Relaxed surfaces of KInZnSbAs (Pnma)

Miller indices refer to the conventional cell with roughly a = 10.6 Å, b = 4.3 Å, c = 11.4 Å. A slab's termination, or an adsorbate's site, needn't be the most stable one. Unless it was free, the lattice is the bulk crystal's, which may come from another functional.

A (010) slab (12 As, 12 In, 12 K, 12 Sb and 12 Zn atoms), relaxed in r2SCAN+rVV10:
60
Lattice="10.7374 0 0 0 11.5423 0 0 0 26.6554" pbc="T T F"
Sb 5.012 7.277 7.587
Sb 10.381 10.037 7.587
As 3.979 0.499 7.727
As 9.348 5.272 7.727
K 8.111 1.99 7.763
K 2.742 3.781 7.763
Zn 1.648 0.081 8.042
Zn 7.016 5.69 8.042
In 0.129 7.365 8.113
In 5.497 9.948 8.113
Sb 0.35 1.666 9.829
Sb 5.719 4.105 9.829
In 4.967 1.371 10.026
In 10.335 4.4 10.026
As 1.658 6.229 10.003
Zn 4.198 6.422 9.973
Zn 9.566 10.892 9.973
As 7.027 11.085 10.003
K 7.953 7.89 10.215
K 2.585 9.423 10.215
Zn 1.254 0.615 12.113
Zn 6.622 5.156 12.113
As 3.749 0.442 12.228
K 8.163 1.96 12.167
K 2.794 3.811 12.167
As 9.118 5.329 12.228
In 0.427 7.16 12.23
In 5.796 10.154 12.23
Sb 5.06 7.436 12.287
Sb 10.429 9.878 12.287
In 4.942 1.389 14.426
Sb 0.308 1.665 14.368
Sb 5.677 4.106 14.368
In 10.311 4.383 14.426
As 1.62 6.213 14.427
As 6.989 11.101 14.427
Zn 4.115 6.387 14.542
K 7.943 7.731 14.488
K 2.574 9.582 14.488
Zn 9.484 10.927 14.542
K 8.153 2.119 16.44
K 2.784 3.652 16.44
In 0.402 7.142 16.63
In 5.771 10.171 16.63
As 3.711 0.457 16.652
Zn 1.171 0.651 16.682
Zn 6.54 5.121 16.682
As 9.079 5.314 16.652
Sb 5.019 7.437 16.826
Sb 10.387 9.876 16.826
In 5.24 1.594 18.542
In 10.609 4.177 18.542
Zn 3.721 5.852 18.613
Zn 9.09 11.461 18.613
As 1.39 6.27 18.929
K 7.995 7.761 18.892
K 2.627 9.552 18.892
As 6.758 11.043 18.929
Sb 0.357 1.506 19.068
Sb 5.726 4.266 19.068

A (100) slab (4 As, 4 In, 4 K, 4 Sb and 4 Zn atoms), relaxed in r2SCAN+rVV10:
20
Lattice="4.4382 0 0 0 11.5423 0 0 0 26.1531" pbc="T T F"
K 1.11 7.678 8.252
As 1.11 11.024 8.552
Zn 3.329 5.234 9.782
In 3.329 10.241 9.843
Sb 1.11 4.046 10.046
In 1.11 1.267 10.567
Sb 3.329 7.588 10.925
Zn 1.11 6.346 11.778
As 3.329 0.488 11.913
K 1.11 9.571 13.044
K 3.329 3.8 13.109
As 1.11 6.259 14.24
Zn 3.329 0.574 14.375
Sb 1.11 1.817 15.228
In 3.329 7.038 15.586
Sb 3.329 9.817 16.107
In 1.11 4.47 16.31
Zn 1.11 11.005 16.371
As 3.329 5.253 17.601
K 3.329 1.907 17.901

A (011) slab (12 As, 12 In, 12 K, 12 Sb and 12 Zn atoms), relaxed in r2SCAN+rVV10:
60
Lattice="10.7374 0 0 0 12.3662 0 0 0 28.6484" pbc="T T F"
K 8.06 3.107 7.995
K 8.046 9.29 7.995
As 9.221 6.096 8.88
As 6.885 12.279 8.88
Zn 9.202 0.181 9.429
Zn 6.904 6.364 9.429
Sb 0.374 1.94 9.537
Sb 4.994 8.123 9.537
In 5.284 1.591 10.05
In 0.084 7.774 10.05
Sb 5.603 4.305 10.497
Sb 10.503 10.488 10.497
In 10.301 4.386 10.701
In 5.805 10.569 10.701
Zn 1.279 0.275 11.381
As 1.605 6.129 11.399
Zn 4.089 6.458 11.381
As 3.763 12.312 11.399
K 8.182 1.502 12.221
K 7.924 7.685 12.221
K 2.787 3.175 12.498
K 2.582 9.358 12.498
Zn 6.613 4.456 13.01
Zn 9.493 10.64 13.01
As 9.118 4.583 13.133
As 6.988 10.766 13.133
In 4.954 0.104 13.798
In 0.415 6.287 13.798
Sb 0.342 0.344 13.892
Sb 5.027 6.527 13.892
Sb 5.711 2.654 14.757
Sb 10.395 8.837 14.757
In 10.323 2.893 14.851
In 5.783 9.076 14.851
As 1.62 4.597 15.515
As 3.749 10.78 15.515
Zn 4.125 4.724 15.638
Zn 1.244 10.907 15.638
K 7.95 6.006 16.15
K 8.156 12.189 16.15
K 2.814 1.495 16.428
K 2.555 7.678 16.428
As 9.132 3.051 17.25
As 6.974 9.234 17.25
Zn 6.648 2.723 17.268
Zn 9.458 8.906 17.268
In 0.436 4.795 17.948
In 4.933 10.978 17.948
Sb 5.134 4.875 18.152
Sb 0.235 11.058 18.152
In 10.653 1.406 18.599
In 5.453 7.589 18.599
Sb 5.743 1.058 19.112
Sb 10.363 7.241 19.112
Zn 3.833 2.816 19.219
Zn 1.536 8.999 19.219
As 1.516 3.085 19.768
As 3.852 9.268 19.768
K 2.677 6.073 20.653
K 2.691 12.256 20.653

A (511) slab (24 As, 24 In, 24 K, 24 Sb and 24 Zn atoms), relaxed in r2SCAN+rVV10 with the first 52 atoms held:
120
Lattice="12.3662 0 0 4.402 23.3301 0 0 0 27.5201" pbc="T T F"
K 3.155 5.805 11.593
Zn 10.946 9.139 11.672
In 13.645 12.954 11.733
Sb 7.243 12.828 11.793
As 13.748 15.646 11.792
As 5.972 20.326 11.766
As 12.389 4.269 11.941
As 4.613 8.948 11.915
Sb 11.118 11.766 11.914
In 4.716 11.64 11.974
Zn 7.415 15.455 12.035
K 15.206 18.789 12.114
In 1.719 2.19 12.201
Zn 6.356 4.18 12.237
K 9.023 18.722 12.242
Sb 8.121 2.214 12.338
Sb 4.245 2.727 13.276
Zn 6.01 0.762 13.376
In 10.648 2.751 13.413
K 7.745 9.549 13.371
K 13.928 9.483 13.5
Zn 9.353 12.817 13.578
In 12.052 16.632 13.64
As 12.343 0.673 13.672
Sb 5.65 16.506 13.699
As 12.155 19.324 13.699
As 10.797 7.946 13.848
As 3.021 12.626 13.822
Sb 9.525 15.444 13.821
In 3.123 15.318 13.88
Zn 5.822 19.133 13.942
K 13.614 22.467 14.021
In 12.492 5.868 14.107
Zn 4.763 7.858 14.144
K 7.431 22.4 14.149
Sb 6.528 5.892 14.244
Sb 2.653 6.405 15.182
Zn 4.418 4.44 15.283
In 9.055 6.429 15.319
K 6.152 13.227 15.278
K 12.335 13.161 15.406
Zn 7.76 16.494 15.485
In 10.459 20.309 15.546
As 10.75 4.351 15.579
Sb 4.057 20.184 15.606
As 10.562 23.001 15.605
As 13.794 16.304 15.728
Sb 7.933 19.121 15.727
As 9.204 11.624 15.754
In 13.896 18.995 15.787
Zn 16.596 22.811 15.848
K 7.619 2.814 15.927
Sb 10.445 5.059 7.833
As 7.599 1.498 7.936
K 10.811 21.763 7.859
As 7.489 20.392 8.06
Sb 15.744 18 8.286
K 10.974 1.413 8.472
Zn 10.442 7.465 8.636
K 12.182 11.069 8.569
In 7.975 3.881 8.697
In 9.043 18.473 8.861
Zn 14.224 19.947 8.925
Sb 11.807 18.611 9.303
K 4.692 2.061 9.608
In 5.831 18.769 9.554
Zn 12.03 5.322 9.839
Sb 8.748 9.016 9.768
As 2.969 12.057 9.832
As 7.486 16.635 9.819
Zn 13.849 17.011 9.759
As 6.002 5.166 9.932
K 4.62 15.044 9.944
As 1.605 0.702 9.981
Sb 12.792 7.934 9.95
In 2.697 9.497 10.145
Zn 7.902 0.671 10.177
In 6.369 7.667 10.341
In 7.659 21.891 10.294
K 10.493 15.233 10.381
Zn 8.899 11.46 10.472
Sb 14.089 21.96 10.496
Zn 12.014 20.359 11.392
Sb 10.236 22.33 11.415
In 4.363 22.446 11.423
K 9.253 5.738 11.705
K 1.52 2.881 15.815
In 10.813 9.504 16.097
Sb 4.939 9.619 16.105
Zn 3.162 11.591 16.128
Sb 13.453 9.99 17.024
Zn 6.276 20.489 17.048
K 4.682 16.717 17.14
In 4.404 0.953 17.179
In 7.517 10.059 17.227
Zn 2.871 7.948 17.343
In 12.478 22.452 17.375
As 9.169 7.917 17.54
Sb 10.348 0.686 17.57
As 4.771 3.453 17.588
K 10.555 16.905 17.576
Zn 11.109 3.297 17.681
As 7.69 15.315 17.701
As 12.207 19.892 17.688
Zn 13.693 14.939 17.761
Sb 6.427 22.934 17.752
K 6.081 6.558 17.912
In 9.345 13.18 17.966
Sb 3.368 13.338 18.217
Zn 13.317 12.002 18.595
In 6.132 13.477 18.659
In 2.798 4.739 18.823
Zn 0.331 1.154 18.884
K 12.166 7.206 19.049
K 15.36 20.881 18.951
Sb 11.797 13.95 19.234
As 7.687 11.558 19.46
As 3.175 7.122 19.584
Sb 12.694 3.56 19.687
K 4.365 10.187 19.661

A (102) slab (12 As, 12 In, 12 K, 12 Sb and 12 Zn atoms), relaxed in r2SCAN+rVV10:
60
Lattice="4.4382 0 0 0 24.3802 0 0 0 31.6615" pbc="T T F"
K 1.11 21.144 7.898
K 1.11 1.961 8.742
As 3.329 18.939 9.084
Sb 3.329 23.472 9.292
Sb 3.329 4.688 9.609
In 1.11 11.059 9.742
Zn 1.11 5.999 9.789
In 1.11 17.743 9.853
As 1.11 8.382 10.366
Zn 3.329 21.03 10.558
Zn 1.11 23.691 10.819
As 3.329 11.785 11.063
Sb 1.11 15.562 11.622
In 3.329 9.051 11.73
In 3.329 2.979 11.846
Zn 3.329 14.143 11.915
Sb 1.11 21.246 12.057
As 1.11 1.462 12.179
K 3.329 18.258 12.85
K 1.11 6.009 13.068
K 3.329 23.683 13.646
K 1.11 11.68 13.778
Zn 1.11 15.799 14.362
As 3.329 3.871 14.472
Sb 3.329 8.486 14.508
Sb 3.329 14.375 14.739
In 1.11 2.354 14.758
In 1.11 20.659 14.778
As 1.11 18.007 15.497
Zn 3.329 5.994 15.769
Zn 1.11 8.928 15.892
As 3.329 21.295 16.165
Sb 1.11 0.547 16.923
In 3.329 12.569 16.904
In 3.329 18.644 16.884
Sb 1.11 6.436 17.154
As 1.11 11.051 17.189
Zn 3.329 23.504 17.299
K 3.329 3.242 17.883
K 1.11 15.619 18.015
K 3.329 8.914 18.593
K 1.11 21.044 18.811
As 3.329 13.46 19.482
Sb 3.329 18.057 19.604
Zn 1.11 0.779 19.746
In 1.11 11.943 19.816
In 1.11 5.871 19.932
Sb 3.329 23.74 20.039
As 1.11 3.137 20.599
Zn 3.329 15.611 20.843
Zn 1.11 18.273 21.103
As 3.329 6.541 21.295
In 3.329 21.56 21.808
In 3.329 3.864 21.92
Zn 3.329 8.923 21.873
Sb 1.11 10.235 22.052
Sb 1.11 15.831 22.37
As 1.11 20.364 22.578
K 3.329 12.961 22.92
K 3.329 18.159 23.764

A (101) slab (8 As, 8 In, 8 K, 8 Sb and 8 Zn atoms), relaxed in r2SCAN+rVV10 with the first 15 atoms held:
40
Lattice="4.4382 0 0 0 15.7644 0 0 0 30.8465" pbc="T T F"
K 1.11 7.542 13.296
In 3.329 10.793 13.28
As 3.329 13.525 13.477
In 1.11 3.468 13.879
As 3.329 4.982 14.092
Sb 1.11 1.004 15.205
Zn 3.329 15.332 15.184
Sb 3.329 9.293 15.642
Zn 3.329 6.554 16.017
K 1.11 12.547 15.972
K 3.329 3.218 17.121
Zn 1.11 9.21 17.076
Sb 1.11 6.471 17.452
Zn 1.11 0.432 17.909
Sb 3.329 14.76 17.888
Sb 3.329 2.353 7.475
K 1.11 5.223 8.04
Zn 3.329 0.142 8.688
Zn 1.11 2.067 9.018
K 3.329 11.851 9.403
Sb 1.11 14.731 9.448
Sb 3.329 7.422 9.769
Zn 1.11 8.632 10.339
As 1.11 3.483 11.119
In 3.329 5.01 11.331
As 1.11 10.683 11.699
K 3.329 1.002 12.012
In 1.11 13.492 11.971
As 1.11 10.795 18.944
In 3.329 12.27 19.278
As 1.11 2.305 19.539
K 3.329 8.407 19.688
In 1.11 5.063 19.929
In 3.329 2.41 21.111
K 1.11 14.86 21.22
As 3.329 5.164 21.427
In 1.11 10.88 21.839
As 3.329 12.44 21.93
Zn 3.329 7.261 22.667
Sb 1.11 8.475 23.255

A (101) slab (8 As, 8 In, 8 K, 8 Sb and 8 Zn atoms), relaxed in r2SCAN+rVV10 with the first 15 atoms held:
40
Lattice="4.4382 0 0 0 15.7644 0 0 0 30.8465" pbc="T T F"
K 1.11 7.542 13.296
In 3.329 10.793 13.28
As 3.329 13.525 13.477
In 1.11 3.468 13.879
As 3.329 4.982 14.092
Sb 1.11 1.004 15.205
Zn 3.329 15.332 15.184
Sb 3.329 9.293 15.642
Zn 3.329 6.554 16.017
K 1.11 12.547 15.972
K 3.329 3.218 17.121
Zn 1.11 9.21 17.076
Sb 1.11 6.471 17.452
Zn 1.11 0.432 17.909
Sb 3.329 14.76 17.888
Sb 3.329 2.354 7.49
K 1.11 5.215 8.021
Zn 3.329 0.13 8.687
Zn 1.11 2.072 9.002
K 3.329 11.854 9.395
Sb 1.11 14.715 9.439
Sb 3.329 7.417 9.768
Zn 1.11 8.626 10.339
As 1.11 3.475 11.123
In 3.329 5.002 11.324
As 1.11 10.677 11.702
K 3.329 0.993 11.993
In 1.11 13.493 11.965
As 1.11 10.802 18.948
In 3.329 12.274 19.286
As 1.11 2.295 19.568
K 3.329 8.421 19.689
In 1.11 5.095 19.944
In 3.329 2.51 21.09
K 1.11 14.832 21.152
As 3.329 5.205 21.457
In 1.11 10.915 21.846
As 3.329 12.47 21.939
Zn 3.329 7.328 22.703
Sb 1.11 8.489 23.222

A (201) slab (12 As, 12 In, 12 K, 12 Sb and 12 Zn atoms), relaxed in r2SCAN+rVV10 with the first 27 atoms held:
60
Lattice="4.4382 0 0 0 25.4596 0 0 0 30.1834" pbc="T T F"
Sb 1.11 16.341 12.179
K 1.11 22.576 12.648
In 1.11 4.123 12.721
Zn 1.11 19.062 12.668
Zn 3.329 0.01 12.758
As 1.11 11.647 12.931
Sb 1.11 1.37 13.222
As 3.329 5.497 13.391
K 1.11 8.177 13.425
In 1.11 14.185 13.962
In 3.329 11.275 14.413
K 3.329 17.283 14.951
As 1.11 19.963 14.984
Sb 3.329 24.09 15.154
As 3.329 13.812 15.444
Zn 1.11 25.45 15.617
K 3.329 2.883 15.728
Zn 3.329 6.397 15.708
In 3.329 21.337 15.654
Sb 3.329 9.118 16.197
Sb 1.11 5.876 17.047
Zn 1.11 8.597 17.536
K 1.11 12.111 17.516
Zn 3.329 15.004 17.626
In 1.11 19.117 17.589
As 1.11 1.182 17.799
Sb 1.11 16.364 18.09
As 1.11 21.851 7.767
K 1.11 7.727 8.22
Sb 1.11 11.944 8.185
In 1.11 14.747 8.321
As 3.329 16.114 8.377
K 1.11 18.618 8.613
Zn 3.329 10.79 8.71
In 1.11 24.06 9.125
In 3.329 21.63 9.344
As 1.11 4.828 9.955
K 3.329 2.269 10.273
As 3.329 24.378 10.486
Sb 3.329 8.97 10.575
In 3.329 6.096 10.784
Zn 1.11 10.486 10.763
Zn 3.329 16.853 10.79
K 3.329 13.473 11.078
Sb 3.329 19.598 11.315
As 3.329 20.481 18.25
K 1.11 23.233 18.273
In 1.11 3.677 18.918
In 3.329 0.912 19.365
K 3.329 6.634 19.85
As 1.11 9.234 19.981
Zn 1.11 14.608 20.025
In 3.329 10.594 20.189
Sb 3.329 13.389 20.152
As 3.329 3.398 20.397
K 3.329 17.902 20.724
Zn 3.329 21.39 20.66
Sb 3.329 24.181 21.172
Zn 1.11 22.893 21.656
Sb 1.11 20.365 21.927

A (201) slab (12 As, 12 In, 12 K, 12 Sb and 12 Zn atoms), relaxed in r2SCAN+rVV10 with the first 27 atoms held:
60
Lattice="4.4382 0 0 0 25.4596 0 0 0 30.1834" pbc="T T F"
Sb 1.11 16.341 12.179
K 1.11 22.576 12.648
In 1.11 4.123 12.721
Zn 1.11 19.062 12.668
Zn 3.329 0.01 12.758
As 1.11 11.647 12.931
Sb 1.11 1.37 13.222
As 3.329 5.497 13.391
K 1.11 8.177 13.425
In 1.11 14.185 13.962
In 3.329 11.275 14.413
K 3.329 17.283 14.951
As 1.11 19.963 14.984
Sb 3.329 24.09 15.154
As 3.329 13.812 15.444
Zn 1.11 25.45 15.617
K 3.329 2.883 15.728
Zn 3.329 6.397 15.708
In 3.329 21.337 15.654
Sb 3.329 9.118 16.197
Sb 1.11 5.876 17.047
Zn 1.11 8.597 17.536
K 1.11 12.111 17.516
Zn 3.329 15.004 17.626
In 1.11 19.117 17.589
As 1.11 1.182 17.799
Sb 1.11 16.364 18.09
As 1.11 21.974 7.887
K 1.11 7.717 8.208
Sb 1.11 11.977 8.188
In 1.11 14.785 8.308
As 3.329 16.153 8.38
K 1.11 18.727 8.576
Zn 3.329 10.834 8.739
In 1.11 24.375 9.065
In 3.329 21.725 9.406
As 1.11 4.813 9.955
K 3.329 2.154 10.155
Sb 3.329 8.971 10.563
As 3.329 24.252 10.606
In 3.329 6.085 10.779
Zn 1.11 10.488 10.762
Zn 3.329 16.898 10.79
K 3.329 13.507 11.078
Sb 3.329 19.608 11.328
As 3.329 20.482 18.255
K 1.11 23.24 18.258
In 1.11 3.684 18.925
In 3.329 0.928 19.36
K 3.329 6.639 19.856
As 1.11 9.239 19.982
Zn 1.11 14.609 20.026
In 3.329 10.598 20.19
Sb 3.329 13.393 20.162
As 3.329 3.401 20.409
Zn 3.329 21.403 20.635
K 3.329 17.905 20.705
Sb 3.329 24.172 21.15
Zn 1.11 22.896 21.69
Sb 1.11 20.376 21.977

A (111) slab (12 As, 12 In, 12 K, 12 Sb and 12 Zn atoms), relaxed in r2SCAN+rVV10 with the first 24 atoms held:
60
Lattice="11.6185 0 0 1.6953 12.2494 0 0 0 27.7676" pbc="T T F"
Sb 2.395 3.233 11.645
In 3.345 9.122 11.606
In 1.741 5.874 12.297
Sb 2.691 11.763 12.258
K 10.476 3.215 12.635
K 11.19 9.359 12.583
In 6.703 2.415 13.244
Zn 9.123 6.413 13.178
As 8.556 0.401 13.341
Sb 7.653 8.747 13.362
Zn 2.466 1.441 13.588
As 3.594 7.376 13.643
As 11.415 6.247 14.124
Zn 12.543 12.182 14.18
As 4.758 0.973 14.427
Sb 7.356 4.876 14.405
In 8.306 11.208 14.524
Zn 5.886 7.21 14.59
K 4.533 10.407 15.132
K 3.819 4.264 15.184
Sb 0.7 1.859 15.51
In 1.65 7.749 15.471
Sb 12.614 10.39 16.123
In 11.664 4.501 16.162
Sb 4.588 4.663 7.652
K 0.874 4.557 8.588
In 3.897 6.996 8.815
K 12.982 10.754 8.777
As 10.202 1.703 9.311
Sb 9.375 10.072 9.272
In 8.478 3.655 9.747
Zn 10.853 7.988 9.703
As 5.193 9.032 9.738
Zn 4.29 3.369 9.807
As 1.566 7.568 10.212
Sb 9.007 6.3 10.428
In 8.363 0.203 10.635
Zn 0.567 1.551 10.636
As 6.41 2.245 10.565
Zn 7.512 8.664 10.603
K 6.227 11.818 11.151
K 5.769 5.821 11.462
K 9.241 7.802 16.306
K 8.782 1.805 16.617
In 4.95 1.17 17.133
Zn 2.824 12.072 17.132
Zn 7.498 4.959 17.164
As 8.599 11.378 17.203
Sb 6.002 7.323 17.34
As 1.825 6.055 17.556
As 9.816 4.59 18.03
In 6.532 9.967 18.021
Zn 10.72 10.254 17.96
Zn 4.156 5.634 18.064
Sb 5.634 3.55 18.496
As 4.807 11.92 18.457
K 2.027 2.869 18.991
In 11.112 6.627 18.953
K 2.517 9.066 19.179
Sb 10.421 8.96 20.116

A (012) slab (12 As, 12 In, 12 K, 12 Sb and 12 Zn atoms), relaxed in r2SCAN+rVV10 with the first 24 atoms held:
60
Lattice="10.7374 0 0 0 14.5607 0 0 0 26.1489" pbc="T T F"
Sb 10.439 0.722 11.189
In 5.778 0.908 11.333
In 4.96 4.503 11.298
Sb 0.298 4.689 11.441
K 7.981 12.22 11.634
Zn 6.661 8.825 11.822
As 9.142 8.952 11.92
As 3.773 2.387 12.47
Zn 1.292 2.514 12.568
K 2.612 13.68 12.756
Sb 5.667 6.649 12.949
In 10.328 6.835 13.092
In 0.409 10.431 13.057
Sb 5.07 10.617 13.2
K 8.125 3.587 13.393
Zn 9.445 0.192 13.581
As 6.965 0.319 13.679
As 1.596 8.315 14.229
Zn 4.076 8.442 14.327
K 2.756 5.047 14.515
Sb 10.439 12.577 14.708
In 4.96 1.798 14.816
In 5.778 12.763 14.851
Sb 0.298 1.984 14.959
Sb 0.815 7.595 7.79
In 3.654 7.588 8.219
K 7.904 0.376 8.28
As 9.101 11.566 8.365
Zn 6.683 11.678 8.78
As 3.822 5.062 8.926
K 2.805 1.947 9.237
Sb 5.607 9.318 9.331
Zn 1.532 5.645 9.361
In 10.464 9.53 9.55
Sb 4.892 13.481 9.502
K 7.897 6.335 9.657
In 0.058 12.894 9.797
As 6.887 3.006 10.081
Zn 9.187 2.965 10.566
Zn 4.196 11.23 10.733
As 1.655 11.066 10.76
K 2.814 8.005 11.33
K 7.923 9.262 14.819
Zn 6.541 6.036 15.416
As 9.082 6.2 15.389
Zn 1.551 14.301 15.583
As 3.851 14.26 16.067
In 10.68 4.372 16.352
K 2.841 10.932 16.492
Sb 5.845 3.786 16.647
In 0.273 7.736 16.599
Sb 5.13 7.948 16.817
Zn 9.206 11.621 16.788
K 7.932 0.759 16.911
As 6.916 12.204 17.223
Zn 4.054 5.588 17.369
As 1.636 5.7 17.783
K 2.833 2.33 17.869
In 7.083 9.678 17.93
Sb 9.922 9.671 18.359

A (210) slab (12 As, 12 In, 12 K, 12 Sb and 12 Zn atoms), relaxed in r2SCAN+rVV10 with the first 24 atoms held:
60
Lattice="11.5423 0 0 0 13.9313 0 0 0 25.8856" pbc="T T F"
Zn 5.16 3.849 11.201
Zn 0.612 10.814 11.201
Zn 10.931 0.289 11.264
Zn 6.383 7.255 11.264
In 1.415 6.574 11.827
In 4.357 13.54 11.827
K 1.965 2.72 12.134
K 3.806 9.686 12.134
Sb 4.122 6.029 12.278
Sb 1.649 12.994 12.278
As 5.32 1.937 12.781
As 0.451 8.903 12.781
As 11.091 5.029 13.104
As 6.223 11.994 13.104
Sb 9.893 0.937 13.608
Sb 7.42 7.903 13.608
K 7.736 4.245 13.752
K 9.578 11.211 13.752
In 7.186 0.392 14.059
In 10.128 7.357 14.059
Zn 5.16 6.677 14.621
Zn 0.612 13.642 14.621
Zn 10.931 3.117 14.685
Zn 6.383 10.082 14.685
K 4.779 6.831 8.319
K 0.992 13.797 8.319
Sb 4.068 3.511 8.601
Sb 1.703 10.477 8.601
Zn 4.518 1.098 8.752
Zn 1.253 8.063 8.752
In 1.343 3.661 8.88
In 4.428 10.627 8.88
As 0.345 6.048 9.378
As 5.426 13.014 9.378
As 10.907 2.274 9.702
As 6.407 9.239 9.702
Sb 7.311 5.057 10.012
Sb 10.003 12.022 10.012
K 7.812 1.36 10.245
K 9.501 8.326 10.245
In 9.908 4.479 10.773
In 7.405 11.445 10.773
In 4.137 2.487 15.113
In 1.634 9.452 15.113
K 2.041 5.605 15.64
K 3.73 12.571 15.64
Sb 1.539 1.909 15.874
Sb 4.232 8.875 15.874
As 5.136 4.692 16.184
As 0.636 11.658 16.184
As 6.116 0.917 16.507
As 11.197 7.883 16.507
In 7.114 3.304 17.005
In 10.199 10.27 17.005
Zn 10.289 5.868 17.134
Zn 7.025 12.834 17.134
Sb 9.839 3.454 17.285
Sb 7.474 10.42 17.285
K 10.55 0.135 17.566
K 6.764 7.1 17.566
